Relaxed structures: I4/mcm Ir3Si(110) on C2/c Bi2Se3O10(100)

2 cells of Ir3Si(110) on 1 of Bi2Se3O10(100), with [1-10] along [010]; the film is strained by +0.8% and +0.3% in the plane and −0.3% along its normal. The learned potential PET-MAD placed the film on the substrate, for up to three pairs of terminations. DFT then relaxed up to 6 Å on each side of the interface, with the rest of the substrate held and the rest of the film rigid, and the same atoms of each slab alone.

The interface (12 Bi, 48 Ir, 60 O, 18 Se and 16 Si atoms), relaxed in r2SCAN+rVV10:
154
Lattice="7.4169 0 0 0 8.0286 0 0 0 51.84" pbc="T T F"
O 2.731 4.581 6.748
O 4.825 6.294 7.271
Se 4.048 4.921 7.605
O 5.055 3.587 7.819
O 6.053 1.399 9.037
Se 0.421 3.93 9.16
Se 6.616 7.856 9.201
O 3.583 4.991 9.284
O 0.79 5.569 9.415
Bi 4.644 2.897 10
O 1.562 3.025 10.041
Bi 2.533 6.809 10.102
O 5.446 7.113 10.212
O 0.48 0.028 10.406
O 6.557 3.883 10.375
O 2.877 0.779 11.669
O 4.517 4.747 11.848
O 5.398 1.629 11.917
O 2.052 5.735 11.892
Bi 0.954 1.98 11.988
Bi 6.289 6.097 12.053
O 2.705 3.248 12.668
Se 4.204 0.907 12.857
Se 3.153 4.854 12.906
O 4.59 7.267 12.857
O 0.087 3.872 13.326
O 7.329 7.886 13.326
O 1.726 1.313 14.439
O 5.691 5.327 14.439
Se 6.581 3.958 14.698
Se 0.836 7.972 14.698
O 5.691 2.588 14.957
O 1.726 6.603 14.957
O 7.329 0.029 16.071
O 0.087 4.043 16.071
O 4.645 0.603 16.543
Se 3.155 2.959 16.487
O 2.772 4.617 16.543
Se 4.262 6.973 16.487
Bi 6.337 1.843 17.352
O 1.956 2.198 17.447
Bi 1.079 5.857 17.352
O 5.461 6.212 17.447
O 4.435 3.033 17.701
O 2.982 7.047 17.701
O 6.691 3.907 18.962
O 0.726 7.921 18.962
O 5.665 0.728 19.216
O 1.752 4.742 19.216
Bi 2.629 1.083 19.312
Bi 4.788 5.097 19.312
O 0.937 2.323 20.12
O 6.48 6.337 20.12
Se 0.554 3.981 20.177
Se 6.863 7.996 20.177
O 3.621 2.897 20.593
O 3.796 6.911 20.593
O 1.982 0.337 21.706
O 5.434 4.352 21.706
Se 4.545 2.982 21.965
Se 2.872 6.997 21.965
O 5.434 1.613 22.224
O 1.982 5.627 22.224
O 3.621 3.068 23.338
O 3.796 7.082 23.338
Se 0.483 2.14 23.762
Se 6.913 6.094 23.763
O 6.47 7.724 23.81
O 0.91 3.732 24.122
O 1.633 1.192 24.64
Bi 4.741 0.74 24.748
Bi 2.831 5.063 24.687
O 5.709 5.321 24.683
O 6.579 2.177 24.898
O 0.764 6.187 25.013
O 3.13 6.947 25.948
O 4.561 3.476 26.194
Bi 1.431 0.039 26.435
Bi 6.688 4.075 26.388
O 5.759 7.72 26.53
O 2.112 3.89 26.674
O 3.249 1.416 26.875
Se 3.388 3.041 27.395
O 6.787 2.054 27.53
Se 4.82 7.083 27.784
O 5.474 5.546 27.961
O 1.517 1.568 28.969
Se 7.321 2.163 29.123
O 0.2 3.902 29.078
O 5.766 7.839 29.227
Ir 2.643 2.362 30.639
Ir 6.439 6.388 30.617
Ir 4.598 0.325 30.898
Ir 0.856 4.386 30.928
Si 4.576 2.411 32.127
Ir 2.299 0.33 32.207
Ir 6.943 0.358 32.201
Ir 3.204 4.389 32.19
Ir 5.962 4.37 32.201
Si 0.942 6.429 32.182
Si 0.914 2.332 32.343
Si 4.577 6.351 32.267
Ir 4.609 0.424 33.564
Ir 0.893 4.455 33.576
Ir 6.46 2.387 33.989
Ir 2.782 6.41 34.029
Ir 2.712 2.38 34.071
Ir 6.43 6.399 34.068
Ir 0.888 0.358 34.547
Ir 4.597 4.356 34.551
Ir 3.24 0.385 35.895
Ir 5.971 0.4 35.887
Si 0.885 2.393 35.891
Si 4.616 2.385 35.943
Ir 2.257 4.421 35.891
Ir 6.94 4.389 35.897
Si 0.888 6.4 35.929
Si 4.601 6.402 35.886
Ir 0.898 0.392 37.256
Ir 4.606 4.406 37.256
Ir 2.747 2.408 37.7
Ir 6.455 6.422 37.7
Ir 6.467 2.406 37.779
Ir 2.758 6.42 37.779
Ir 4.604 0.406 38.225
Ir 0.896 4.421 38.225
Ir 6.945 0.348 39.583
Ir 2.264 0.451 39.584
Si 0.857 2.403 39.578
Si 4.641 2.41 39.59
Ir 3.236 4.363 39.583
Ir 5.972 4.465 39.584
Si 0.933 6.424 39.59
Si 4.565 6.417 39.578
Ir 4.604 0.392 40.931
Ir 0.895 4.407 40.931
Ir 6.45 2.404 41.343
Ir 2.741 6.419 41.343
Ir 2.754 2.404 41.499
Ir 6.463 6.418 41.499
Ir 0.894 0.404 41.886
Ir 4.603 4.418 41.886
Ir 3.232 0.392 43.254
Ir 5.981 0.401 43.257
Si 0.947 2.444 43.282
Si 4.556 2.368 43.276
Ir 2.273 4.415 43.257
Ir 6.94 4.406 43.254
Si 0.848 6.382 43.276
Si 4.655 6.458 43.282
Ir 0.9 0.397 44.538
Ir 4.608 4.412 44.538
Ir 6.458 2.404 44.796
Ir 2.749 6.418 44.796

The strained slab of I4/mcm Ir3Si(110) alone (48 Ir and 16 Si atoms), relaxed in r2SCAN+rVV10:
64
Lattice="7.4169 0 0 0 8.0286 0 0 0 28" pbc="T T F"
Ir 2.597 2.463 6.97
Ir 6.306 6.477 6.97
Ir 4.45 0.458 7.191
Ir 0.742 4.472 7.191
Ir 2.12 0.438 8.449
Ir 6.78 0.472 8.449
Ir 3.072 4.487 8.449
Ir 5.829 4.452 8.449
Si 0.713 2.422 8.479
Si 4.475 2.499 8.492
Si 4.421 6.436 8.479
Si 0.766 6.514 8.492
Ir 4.451 0.446 9.823
Ir 0.742 4.46 9.823
Ir 2.603 2.459 10.338
Ir 6.3 2.459 10.254
Ir 2.591 6.474 10.254
Ir 6.311 6.473 10.338
Ir 0.742 0.46 10.813
Ir 4.45 4.474 10.813
Ir 3.088 0.434 12.141
Ir 5.813 0.465 12.142
Ir 6.796 4.449 12.141
Ir 2.104 4.479 12.142
Si 0.74 2.457 12.184
Si 4.451 2.456 12.166
Si 0.743 6.471 12.166
Si 4.448 6.472 12.184
Ir 0.744 0.44 13.514
Ir 4.452 4.454 13.514
Ir 2.592 2.456 13.958
Ir 6.312 2.454 14.037
Ir 2.604 6.468 14.037
Ir 6.301 6.47 13.958
Ir 4.449 0.454 14.483
Ir 0.741 4.468 14.483
Ir 6.79 0.396 15.84
Ir 2.109 0.499 15.842
Si 0.702 2.451 15.836
Si 4.487 2.458 15.848
Ir 3.082 4.41 15.84
Ir 5.817 4.513 15.842
Si 0.778 6.472 15.848
Si 4.411 6.465 15.836
Ir 4.449 0.44 17.189
Ir 0.741 4.454 17.189
Ir 6.295 2.452 17.6
Ir 2.587 6.466 17.6
Ir 2.6 2.452 17.757
Ir 6.308 6.466 17.757
Ir 0.74 0.452 18.143
Ir 4.448 4.466 18.143
Ir 3.077 0.44 19.512
Ir 5.827 0.448 19.515
Si 4.402 2.416 19.534
Si 0.793 2.492 19.54
Ir 2.118 4.463 19.515
Ir 6.786 4.454 19.512
Si 0.694 6.43 19.534
Si 4.501 6.506 19.54
Ir 0.746 0.445 20.796
Ir 4.454 4.459 20.796
Ir 6.303 2.452 21.054
Ir 2.595 6.466 21.054

The interface (12 Bi, 48 Ir, 60 O, 18 Se and 16 Si atoms), relaxed in r2SCAN+rVV10:
154
Lattice="7.4169 0 0 0 8.0286 0 0 0 50.4" pbc="T T F"
O 2.731 4.581 6.611
O 4.825 6.294 7.134
Se 4.048 4.921 7.468
O 5.055 3.587 7.682
O 6.053 1.399 8.899
Se 0.421 3.93 9.022
O 3.583 4.991 9.147
Se 6.616 7.856 9.063
O 0.79 5.569 9.278
Bi 4.644 2.897 9.863
O 1.562 3.025 9.903
Bi 2.533 6.809 9.965
O 5.446 7.113 10.075
O 6.557 3.883 10.237
O 0.48 0.028 10.268
O 2.877 0.779 11.531
O 4.517 4.747 11.71
O 5.398 1.629 11.779
O 2.052 5.735 11.754
Bi 0.954 1.98 11.85
Bi 6.289 6.097 11.916
O 2.705 3.248 12.531
Se 4.204 0.907 12.719
O 4.59 7.267 12.72
Se 3.153 4.854 12.768
O 0.087 3.872 13.188
O 7.329 7.886 13.188
O 1.726 1.313 14.302
O 5.691 5.327 14.302
Se 6.581 3.958 14.561
Se 0.836 7.972 14.561
O 5.691 2.588 14.82
O 1.726 6.603 14.82
O 7.329 0.029 15.933
O 0.087 4.043 15.933
Se 3.155 2.959 16.349
Se 4.262 6.973 16.349
O 4.645 0.603 16.406
O 2.772 4.617 16.406
Bi 6.337 1.843 17.214
Bi 1.079 5.857 17.214
O 1.956 2.198 17.31
O 5.461 6.212 17.31
O 4.435 3.033 17.564
O 2.982 7.047 17.564
O 6.691 3.907 18.825
O 0.726 7.921 18.825
O 5.665 0.728 19.079
O 1.752 4.742 19.079
Bi 2.629 1.083 19.174
Bi 4.788 5.097 19.174
O 0.937 2.323 19.983
Se 0.554 3.981 20.039
O 6.48 6.337 19.983
Se 6.863 7.996 20.039
O 3.621 2.897 20.455
O 3.796 6.911 20.455
O 1.982 0.337 21.569
O 5.434 4.352 21.569
Se 4.545 2.982 21.828
Se 2.872 6.997 21.828
O 5.434 1.613 22.087
O 1.982 5.627 22.087
O 3.621 3.068 23.2
O 3.796 7.082 23.2
Se 0.568 2.03 23.627
Se 6.881 6.033 23.642
O 0.937 3.689 23.718
O 6.497 7.687 23.727
Bi 4.802 0.852 24.52
Bi 2.655 4.898 24.47
O 1.718 1.294 24.618
O 5.66 5.267 24.556
O 6.62 2.166 24.757
O 0.733 6.067 24.864
O 4.479 3.012 26.081
O 3.131 6.95 26.117
Bi 6.384 4.05 26.335
O 2.041 3.861 26.405
O 5.562 7.849 26.416
Bi 1.142 0.081 26.545
O 2.828 1.411 27.262
Se 3.21 3.058 27.345
O 7.374 1.867 27.41
O 4.918 5.459 27.38
Se 4.368 7.048 27.352
O 1.426 7.284 28.62
O 5.908 3.394 28.698
Se 7.208 2.278 29.045
O 1.15 3.325 29.235
Ir 1.374 6.935 30.404
Ir 4.946 3.641 30.56
Ir 7.126 1.067 30.992
Ir 3.281 5.346 31.041
Ir 3.659 1.357 31.075
Ir 7.023 5.247 31.081
Ir 1.524 3.225 31.308
Ir 5.189 7.23 31.403
Si 1.585 1.252 32.633
Ir 6.55 3.202 32.719
Ir 2.833 7.297 32.71
Si 5.209 1.238 32.823
Ir 3.793 3.329 32.84
Si 1.456 5.233 32.759
Si 5.25 5.245 32.815
Ir 0.128 7.273 32.81
Ir 1.446 3.208 34.059
Ir 5.17 7.257 34.117
Ir 7.02 1.236 34.628
Ir 3.333 1.258 34.575
Ir 7.046 5.243 34.599
Ir 3.309 5.271 34.636
Ir 5.189 3.261 35.096
Ir 1.485 7.272 35.084
Si 1.444 1.246 36.441
Ir 2.851 3.198 36.447
Ir 0.115 3.3 36.445
Si 5.152 5.26 36.441
Ir 6.559 7.212 36.447
Ir 3.824 7.315 36.445
Si 5.229 1.239 36.452
Si 1.52 5.253 36.452
Ir 5.194 3.257 37.805
Ir 1.485 7.271 37.805
Ir 7.042 1.241 38.249
Ir 3.334 5.255 38.249
Ir 3.346 1.243 38.328
Ir 7.054 5.257 38.328
Ir 1.483 3.243 38.774
Ir 5.191 7.257 38.774
Si 1.51 1.212 40.087
Si 5.17 1.269 40.082
Ir 6.579 3.215 40.137
Ir 3.808 3.283 40.137
Si 5.219 5.227 40.087
Si 1.462 5.283 40.082
Ir 2.871 7.229 40.137
Ir 0.099 7.298 40.137
Ir 1.483 3.253 41.495
Ir 5.192 7.268 41.495
Ir 3.335 1.245 41.927
Ir 7.043 5.259 41.927
Ir 7.049 1.244 41.979
Ir 3.341 5.258 41.979
Ir 5.194 3.246 42.533
Ir 1.486 7.26 42.533
Si 5.205 1.135 43.635
Si 1.473 1.34 43.639
Si 1.497 5.149 43.635
Si 5.182 5.354 43.639
Ir 2.874 3.217 43.787
Ir 0.096 3.275 43.785
Ir 6.582 7.231 43.787
Ir 3.804 7.29 43.785

The strained slab of I4/mcm Ir3Si(110) alone (48 Ir and 16 Si atoms), relaxed in r2SCAN+rVV10:
64
Lattice="7.4169 0 0 0 8.0286 0 0 0 26.88" pbc="T T F"
Ir 5.224 4.076 6.896
Ir 1.455 8.025 6.895
Ir 0.154 5.291 7.132
Ir 3.815 1.202 7.169
Ir 6.513 1.211 7.155
Ir 2.842 5.23 7.158
Ir 1.458 2.675 7.326
Ir 5.183 6.712 7.356
Ir 3.757 3.246 8.91
Ir 6.612 3.209 8.917
Ir 2.901 7.239 8.924
Ir 0.053 7.257 8.933
Si 1.488 1.166 9.09
Si 5.174 1.233 9.086
Si 1.471 5.231 9.07
Si 5.199 5.164 9.105
Ir 1.479 3.234 10.312
Ir 5.185 7.249 10.304
Ir 3.322 1.238 10.76
Ir 7.054 1.235 10.795
Ir 7.031 5.247 10.76
Ir 3.341 5.252 10.787
Ir 5.185 3.238 11.272
Ir 1.478 7.25 11.276
Si 1.441 1.242 12.637
Si 5.226 1.235 12.648
Ir 2.848 3.194 12.643
Ir 0.112 3.297 12.641
Si 1.517 5.25 12.648
Si 5.149 5.257 12.637
Ir 6.556 7.209 12.643
Ir 3.821 7.311 12.641
Ir 5.191 3.253 14.001
Ir 1.482 7.268 14.001
Ir 7.039 1.237 14.445
Ir 3.331 5.252 14.445
Ir 3.342 1.239 14.524
Ir 7.051 5.253 14.524
Ir 1.48 3.239 14.97
Ir 5.188 7.253 14.97
Si 1.507 1.209 16.283
Si 5.167 1.265 16.278
Ir 6.576 3.212 16.333
Ir 3.804 3.28 16.332
Si 5.215 5.223 16.283
Si 1.458 5.279 16.278
Ir 2.868 7.226 16.333
Ir 0.096 7.294 16.332
Ir 1.48 3.25 17.691
Ir 5.188 7.264 17.691
Ir 3.331 1.241 18.123
Ir 7.04 5.255 18.123
Ir 7.046 1.24 18.175
Ir 3.337 5.254 18.175
Ir 5.191 3.242 18.729
Ir 1.483 7.257 18.729
Si 5.202 1.131 19.831
Si 1.47 1.336 19.834
Si 1.494 5.146 19.831
Si 5.178 5.351 19.834
Ir 2.871 3.213 19.982
Ir 0.093 3.272 19.981
Ir 6.579 7.228 19.982
Ir 3.801 7.286 19.981

The interface (12 Bi, 48 Ir, 60 O, 18 Se and 16 Si atoms), relaxed in r2SCAN+rVV10:
154
Lattice="7.4169 0 0 0 8.0286 0 0 0 50.4" pbc="T T F"
O 2.731 4.581 6.547
O 4.825 6.294 7.07
Se 4.048 4.921 7.404
O 5.055 3.587 7.619
O 6.053 1.399 8.836
Se 0.421 3.93 8.959
Se 6.616 7.856 9
O 3.583 4.991 9.083
O 0.79 5.569 9.215
Bi 4.644 2.897 9.8
O 1.562 3.025 9.84
Bi 2.533 6.809 9.902
O 5.446 7.113 10.012
O 0.48 0.028 10.205
O 6.557 3.883 10.174
O 2.877 0.779 11.468
O 4.517 4.747 11.647
O 5.398 1.629 11.716
O 2.052 5.735 11.691
Bi 0.954 1.98 11.787
Bi 6.289 6.097 11.853
O 2.705 3.248 12.467
Se 4.204 0.907 12.656
Se 3.153 4.854 12.705
O 4.59 7.267 12.656
O 0.087 3.872 13.125
O 7.329 7.886 13.125
O 1.726 1.313 14.239
O 5.691 5.327 14.239
Se 6.581 3.958 14.497
Se 0.836 7.972 14.497
O 5.691 2.588 14.756
O 1.726 6.603 14.756
O 7.329 0.029 15.87
O 0.087 4.043 15.87
O 4.645 0.603 16.342
Se 3.155 2.959 16.286
O 2.772 4.617 16.342
Se 4.262 6.973 16.286
Bi 6.337 1.843 17.151
O 1.956 2.198 17.246
Bi 1.079 5.857 17.151
O 5.461 6.212 17.246
O 4.435 3.033 17.5
O 2.982 7.047 17.5
O 6.691 3.907 18.761
O 0.726 7.921 18.761
O 5.665 0.728 19.015
O 1.752 4.742 19.015
Bi 2.629 1.083 19.111
Bi 4.788 5.097 19.111
O 0.937 2.323 19.919
O 6.48 6.337 19.919
Se 0.554 3.981 19.976
Se 6.863 7.996 19.976
O 3.621 2.897 20.392
O 3.796 6.911 20.392
O 1.982 0.337 21.506
O 5.434 4.352 21.506
Se 4.545 2.982 21.765
Se 2.872 6.997 21.765
O 5.434 1.613 22.023
O 1.982 5.627 22.023
O 3.621 3.068 23.137
O 3.796 7.082 23.137
Se 0.565 2.087 23.54
Se 6.887 6.031 23.603
O 6.541 7.713 23.605
O 0.995 3.712 23.766
Bi 4.858 0.866 24.397
Bi 2.72 4.946 24.439
O 5.686 5.344 24.545
O 1.645 1.246 24.57
O 6.59 2.228 24.567
O 0.801 6.132 24.806
O 3.193 6.842 26.132
O 4.663 2.975 26.243
O 5.641 7.812 26.234
Bi 1.146 0.077 26.382
O 2.192 3.875 26.435
Bi 6.58 4.094 26.489
O 2.904 1.34 27.109
O 7.376 1.914 27.055
Se 3.307 2.977 27.348
Se 4.492 7.067 27.267
O 5.074 5.502 27.444
O 7.347 7.955 28.642
Se 6.977 1.714 28.72
O 6.75 3.667 28.691
O 1.19 2.042 29.386
Si 1.407 5.492 30.59
Ir 3.593 4.192 30.739
Ir 6.416 4.223 30.655
Si 5.037 6.068 30.677
Ir 0.044 7.367 30.676
Ir 2.814 7.388 30.761
Si 1.341 1.441 30.949
Si 5.101 2.202 31.09
Ir 5.109 7.906 32.03
Ir 1.34 3.821 32.133
Ir 3.163 1.798 32.353
Ir 6.988 1.805 32.492
Ir 6.892 5.814 32.725
Ir 3.25 5.802 32.785
Ir 5.09 3.766 33.055
Ir 1.351 7.799 33.054
Si 1.365 1.772 34.442
Ir 2.735 3.736 34.438
Ir 0.004 3.778 34.446
Si 1.377 5.782 34.445
Ir 3.701 7.913 34.415
Ir 6.431 7.884 34.419
Si 5.067 1.832 34.499
Si 5.064 5.872 34.45
Ir 5.075 3.826 35.789
Ir 1.367 7.841 35.789
Ir 6.924 1.81 36.234
Ir 3.216 5.825 36.234
Ir 3.227 1.812 36.312
Ir 6.936 5.826 36.312
Ir 1.365 3.812 36.759
Ir 5.073 7.826 36.759
Si 1.402 1.808 38.123
Si 5.034 1.815 38.112
Ir 6.441 3.767 38.118
Ir 3.706 3.87 38.116
Si 1.326 5.83 38.112
Si 5.11 5.823 38.123
Ir 2.733 7.782 38.118
Ir 7.414 7.884 38.116
Ir 1.363 3.822 39.499
Ir 5.071 7.836 39.499
Ir 3.217 1.811 39.954
Ir 6.926 1.812 39.995
Ir 3.217 5.826 39.995
Ir 6.926 5.826 39.954
Ir 5.069 3.792 40.439
Ir 1.361 7.806 40.439
Si 5.078 1.681 41.649
Si 1.359 1.817 41.647
Si 1.37 5.695 41.649
Si 5.067 5.831 41.647
Ir 2.818 3.784 41.831
Ir 7.322 3.812 41.832
Ir 3.614 7.826 41.832
Ir 6.527 7.799 41.831
Ir 5.07 3.317 43.327
Ir 1.361 7.331 43.327
Ir 0.033 1.796 43.585
Ir 2.7 1.783 43.586
Ir 3.741 5.81 43.585
Ir 6.408 5.797 43.586
Ir 5.081 0.622 43.857
Ir 1.373 4.636 43.857

The strained slab of I4/mcm Ir3Si(110) alone (48 Ir and 16 Si atoms), relaxed in r2SCAN+rVV10:
64
Lattice="7.4169 0 0 0 8.0286 0 0 0 26.88" pbc="T T F"
Ir 3.7 3.829 7.044
Ir 6.419 4.143 7.011
Si 1.125 5.813 7.008
Si 4.848 5.906 7.013
Ir 2.708 7.567 7.014
Ir 7.405 7.902 7.043
Si 1.447 1.689 7.196
Si 5.152 2.001 7.201
Ir 1.361 3.84 8.26
Ir 5.069 7.877 8.265
Ir 3.193 1.822 8.82
Ir 6.903 1.866 8.837
Ir 3.254 5.836 8.935
Ir 6.966 5.881 8.92
Ir 5.069 3.837 9.304
Ir 1.361 7.88 9.304
Si 1.363 1.848 10.714
Si 5.099 1.843 10.715
Ir 2.731 3.82 10.676
Ir 7.401 3.845 10.674
Si 1.353 5.84 10.687
Si 5.034 5.88 10.685
Ir 3.693 7.911 10.675
Ir 6.437 7.855 10.679
Ir 5.066 3.858 12.033
Ir 1.357 7.872 12.033
Ir 6.914 1.842 12.477
Ir 3.206 5.856 12.477
Ir 3.218 1.843 12.556
Ir 6.926 5.858 12.556
Ir 1.355 3.843 13.003
Ir 5.063 7.858 13.003
Si 1.392 1.84 14.367
Si 5.024 1.847 14.356
Ir 6.431 3.799 14.362
Ir 3.696 3.901 14.36
Si 1.316 5.861 14.356
Si 5.101 5.854 14.367
Ir 2.723 7.813 14.362
Ir 7.404 7.915 14.36
Ir 1.353 3.853 15.743
Ir 5.062 7.868 15.743
Ir 3.208 1.843 16.198
Ir 6.916 1.843 16.238
Ir 3.208 5.857 16.238
Ir 6.916 5.857 16.198
Ir 5.059 3.823 16.683
Ir 1.351 7.838 16.683
Si 5.069 1.712 17.893
Si 1.349 1.848 17.891
Si 1.36 5.727 17.893
Si 5.057 5.862 17.891
Ir 2.808 3.816 18.075
Ir 7.312 3.843 18.075
Ir 6.517 7.83 18.075
Ir 3.604 7.857 18.075
Ir 5.06 3.348 19.571
Ir 1.351 7.362 19.571
Ir 0.023 1.827 19.829
Ir 2.69 1.814 19.829
Ir 3.732 5.841 19.829
Ir 6.398 5.828 19.829
Ir 5.072 0.653 20.1
Ir 1.363 4.667 20.1
